Relaxed structures: Fm-3m Au(111) on Pm-3m YbHg(111)

3 cells of Au(111) on 1 of YbHg(111), with [11-2] along [10-1]; the film is strained by +2.1% and +2.1% in the plane and −2.9% along its normal. The learned potential PET-MAD placed the film on the substrate, for up to three pairs of terminations. DFT then relaxed up to 6 Å on each side of the interface, with the rest of the substrate held and the rest of the film rigid, and the same atoms of each slab alone.

The interface (Au15Hg6Yb6), relaxed in r2SCAN+rVV10:
27
Lattice="5.1437 0 0 -2.5719 4.4546 0 0 0 36" pbc="T T F"
Hg 0 2.971 6.545
Yb 2.572 1.486 7.481
Hg 5.141 0.001 8.592
Yb -0.002 2.97 9.737
Hg 2.569 1.488 10.731
Yb 0 0 11.917
Hg 0 2.97 12.967
Yb 2.568 1.49 13.981
Hg 5.135 0.013 15.128
Yb -0.021 2.97 16.244
Hg 2.546 1.48 17.003
Yb 2.498 4.402 18.291
Au -0.099 4.29 19.513
Au 1.274 2.131 19.632
Au 3.839 2.038 20.273
Au 2.879 3.655 22.331
Au 2.894 0.486 22.361
Au 0.468 2.054 22.398
Au 4.657 0.598 24.676
Au 2.085 2.083 24.676
Au -0.487 3.567 24.676
Au 1.229 0.594 26.972
Au 3.801 2.079 26.972
Au 1.229 3.564 26.972
Au 2.945 0.595 29.319
Au 0.373 2.08 29.319
Au 2.945 3.564 29.319

The strained slab of Fm-3m Au(111) alone (Au15), relaxed in r2SCAN+rVV10:
15
Lattice="5.1437 0 0 -2.5719 4.4546 0 0 0 22.4" pbc="T T F"
Au 1.211 0.601 6.588
Au 3.783 2.086 6.588
Au 1.211 3.571 6.588
Au 2.932 0.61 8.91
Au 0.36 2.094 8.91
Au 2.932 3.579 8.91
Au 4.649 0.611 11.2
Au 2.077 2.096 11.2
Au -0.495 3.58 11.2
Au 1.221 0.607 13.496
Au 3.793 2.092 13.496
Au 1.221 3.577 13.496
Au 2.937 0.608 15.843
Au 0.365 2.093 15.843
Au 2.937 3.577 15.843

The interface (Au15Hg6Yb6), relaxed in r2SCAN+rVV10:
27
Lattice="5.1437 0 0 -2.5719 4.4546 0 0 0 38.4" pbc="T T F"
Yb 5.14 0 7.541
Hg -0.003 2.969 8.725
Yb 2.571 1.483 9.831
Hg -0.001 0.001 10.824
Yb 0 2.968 12.004
Hg 2.572 1.485 13.13
Yb 0 0 14.18
Hg 0.02 2.959 15.27
Yb 2.582 1.484 16.27
Hg 0.007 0.003 17.443
Yb 0.019 2.967 18.74
Hg 2.603 1.48 19.255
Au -0.694 1.494 21.393
Au 1.688 3.093 21.384
Au -0.9 4.349 21.396
Au 3.445 0.014 23.748
Au -1.702 2.952 23.75
Au 0.903 1.479 23.752
Au 2.593 1.476 26.045
Au 0.021 2.961 26.045
Au -2.55 4.446 26.045
Au -0.835 1.473 28.341
Au 1.737 2.958 28.341
Au -0.835 4.442 28.341
Au 0.881 1.473 30.688
Au -1.69 2.958 30.688
Au 0.881 4.443 30.688
